Relaxed structures from a DFT study of one CO2 molecule in densified amorphous SiO2

They can include metastable forms, forms that only their symmetry keeps from distorting, and reference structures, such as a clean host or a free molecule. Many lattices were held, and may come from another functional. Learned potentials proposed many of the starting structures, and made any amorphous part.

A cell of the film with one added CO2 (1 C, 82 O and 40 Si atoms), relaxed in r2SCAN+rVV10:
123
Lattice="11.7493 -0.0662 -0.1625 -0.0661 11.8733 -0.0341 -0.1629 -0.0379 11.2884" pbc="T T T"
O 7.962 5.262 -0.043
O 3.179 7.319 0.006
O 3.917 0.685 0.059
O 2.415 9.883 0.181
Si 1.991 6.274 0.334
C 3.889 1.821 0.355
O 0.595 7.133 0.414
Si 9.479 4.959 0.487
Si 3.564 8.8 0.489
O 3.935 2.953 0.609
O 6.933 7.52 0.679
Si 10.322 10.488 0.749
O 6.438 1.587 0.837
O 0.139 10.922 0.808
O 10.264 8.865 0.883
O 1.678 1.434 0.958
O 10.105 6.244 1.242
Si 11.108 7.508 1.234
O 6.098 10.952 1.171
O 9.331 3.746 1.522
O 2.161 5.473 1.725
Si 6.09 0.479 2.02
O 9.834 11.44 1.977
O 3.707 8.594 2.107
Si 6.947 7.529 2.288
Si 1.425 1.699 2.506
O 4.455 4.417 2.525
O 11.584 1.678 2.567
O 4.654 0.938 2.659
Si 2.865 4.539 2.841
O 0.02 7.912 2.834
O 6.138 8.857 2.769
O 2.142 3.083 2.933
O 6.302 6.184 2.894
O 8.449 7.698 2.874
Si 10.327 0.764 3.04
Si 8.765 3.378 2.989
O 7.156 3.704 3.065
O 2.108 0.41 3.216
O 9.072 1.792 3.18
Si 5.857 4.682 3.294
O 6.93 0.173 3.377
Si 4.625 9.065 3.353
Si 3.64 0.205 3.701
O 4.054 10.537 3.708
O 8.478 10.078 4.018
O 9.647 4.233 4.067
O 2.596 5.294 4.254
Si 8.678 8.499 4.266
Si -0.032 8.183 4.414
O 10.818 0.157 4.473
Si 7.37 11.117 4.565
O 5.318 4.509 4.805
O 4.78 8.247 4.775
O 10.184 8.243 4.776
O 0.895 9.463 4.846
O 3.613 0.888 5.171
O 0.611 6.92 5.154
O 7.491 8.003 5.272
Si 10.59 3.987 5.371
O 0.406 4.392 5.35
Si 1.483 5.59 5.375
O 6.232 10.282 5.391
O 8.123 0.15 5.706
O 10.551 2.428 5.696
Si 6.071 8.688 5.712
Si 11.191 0.965 5.845
O 7.51 4.567 6.018
O 1.049 1.154 6.26
Si 5.907 4.452 6.28
Si 1.581 9.586 6.323
Si 2.608 0.668 6.438
O 10.001 4.847 6.618
O 2.634 8.389 6.59
O 2.401 10.941 6.593
O 2.229 5.803 6.803
O 10.317 0.333 7.071
O 5.343 3.161 7.073
Si 8.508 5.148 7.142
O 5.563 5.77 7.112
Si 8.684 0.49 7.158
O 5.859 8.347 7.283
O 7.955 1.931 7.38
O 0.355 9.411 7.378
O 8.394 6.717 7.517
O 3.377 1.427 7.645
Si 2.584 7.151 7.634
Si 5.462 7 8.125
Si 4.274 2.674 8.196
O 10.741 7.355 8.426
O 8.962 9.209 8.42
O 8.127 11.54 8.425
O 3.272 3.946 8.463
O 7.999 4.37 8.494
O 3.915 7.084 8.508
Si 9.178 7.626 8.597
O 9.876 2.681 8.707
Si 8.281 2.789 8.697
Si 0.221 8.448 8.674
O 0.421 3.963 8.848
O 1.485 7.467 8.767
Si 1.958 3.926 9.406
Si 8.416 10.336 9.45
O 6.251 6.73 9.501
O 5.106 2.312 9.554
Si 10.959 3.364 9.641
O 1.189 -0.03 10.047
O 7.619 2.163 10.026
O 2.087 2.403 9.955
O 0.126 9.402 9.959
O 5.915 -0.057 10.075
O 8.719 7.28 10.101
O 7.128 9.704 10.222
Si 6.209 1.495 10.458
O 1.958 5.104 10.486
O 11.397 2.113 10.574
O 10.316 4.524 10.56
Si 1.066 1.433 10.724
Si 7.333 6.68 10.688
O 9.392 10.833 10.652
O 4.665 9.336 10.928
Si 5.854 10.433 10.912
Si 0.921 10.471 10.859

A cell of the film with one added CO2 (1 C, 82 O and 40 Si atoms), relaxed in r2SCAN+rVV10:
123
Lattice="11.7493 -0.0662 -0.1625 -0.0661 11.8733 -0.0341 -0.1629 -0.0379 11.2884" pbc="T T T"
Si 5.921 10.64 -0.105
O 8.018 5.318 -0.01
O 3.199 7.419 0.135
O 4.803 9.524 0.17
Si 1.998 6.35 0.308
O 0.614 7.208 0.407
O 2.315 9.939 0.467
Si 9.526 5.042 0.563
O 0.083 11.203 0.642
O 6.812 7.504 0.732
Si 10.332 10.606 0.716
Si 3.466 8.864 0.786
O 10.39 8.989 0.881
O 6.167 1.831 1.017
O 2.138 1.326 1.176
Si 11.155 7.602 1.234
O 10.11 6.373 1.267
O 6.393 11.166 1.351
O 9.342 3.858 1.62
O 2.182 5.367 1.585
O 9.861 11.49 1.998
Si 6.023 0.65 2.173
Si 6.838 7.566 2.339
O 3.495 8.536 2.395
O 11.657 1.668 2.489
O 4.449 4.357 2.538
Si 1.519 1.679 2.613
O 4.492 0.83 2.681
Si 2.846 4.556 2.822
O 0.092 7.953 2.826
O 5.976 8.868 2.801
O 8.348 7.827 2.868
Si 10.379 0.822 3.035
O 2.129 3.117 3.047
O 6.256 6.199 2.974
Si 8.772 3.441 3.065
O 7.157 3.728 3.129
O 9.131 1.86 3.197
Si 5.836 4.678 3.346
O 2.022 0.409 3.493
Si 4.527 9.037 3.54
O 6.804 0.444 3.593
Si 3.587 0.18 3.855
O 3.974 10.509 3.926
O 8.375 10.234 3.984
O 9.611 4.313 4.162
O 2.534 5.438 4.154
Si 8.642 8.657 4.23
Si -0.035 8.285 4.386
O 10.837 0.25 4.495
Si 7.312 11.258 4.648
O 10.172 8.432 4.668
O 0.904 9.557 4.798
O 5.335 4.489 4.871
O 4.823 8.225 4.933
O 0.541 7.017 5.178
O 3.662 0.971 5.278
Si 1.462 5.703 5.335
O 7.559 8.114 5.328
Si 10.592 4.066 5.437
O 0.4 4.485 5.363
O 6.222 10.328 5.432
O 10.535 2.506 5.749
O 8.105 0.224 5.817
Si 6.127 8.743 5.803
Si 11.186 1.049 5.875
O 7.508 4.558 6.217
O 1.035 1.301 6.28
Si 1.534 9.686 6.293
Si 5.895 4.464 6.369
Si 2.57 0.785 6.48
O 2.619 8.521 6.575
O 2.313 11.057 6.586
O 10.033 4.892 6.718
O 2.266 5.927 6.724
O 10.341 0.392 7.111
O 5.514 5.806 7.147
Si 8.715 0.586 7.24
O 5.308 3.194 7.19
Si 8.552 5.135 7.306
O 0.275 9.487 7.302
O 5.922 8.375 7.372
O 8.121 2.074 7.496
Si 2.567 7.26 7.598
O 8.403 6.712 7.651
O 5.106 11.278 7.665
O 3.272 1.498 7.752
Si 5.438 7.026 8.171
Si 4.163 2.767 8.266
C 4.331 10.695 8.311
O 3.112 4.012 8.376
O 8.71 9.287 8.437
O 3.882 7.177 8.502
O 8.079 11.681 8.502
O 10.673 7.611 8.593
O 8.19 4.357 8.697
O 1.419 7.553 8.684
Si 9.089 7.744 8.687
Si 0.22 8.611 8.665
Si 8.281 2.754 8.947
O 0.382 3.743 9.01
O 3.564 10.099 8.963
O 9.802 2.404 9.327
Si 1.929 4.015 9.475
Si 8.253 10.432 9.491
O 6.202 6.701 9.555
O 4.871 2.495 9.706
O 0.315 9.651 9.878
Si 11.017 3.215 9.958
O 7.339 2.159 10.11
O 1.601 0.154 10.179
O 8.617 7.444 10.2
O 6.887 9.946 10.228
O 1.904 5.377 10.299
O 5.42 0.11 10.435
O 2.357 2.736 10.376
Si 5.892 1.665 10.656
O 10.439 4.514 10.738
O 9.26 10.834 10.69
Si 7.285 6.709 10.75
Si 1.041 10.661 10.887
Si 1.457 1.562 10.988
O -0.034 2.189 11.086
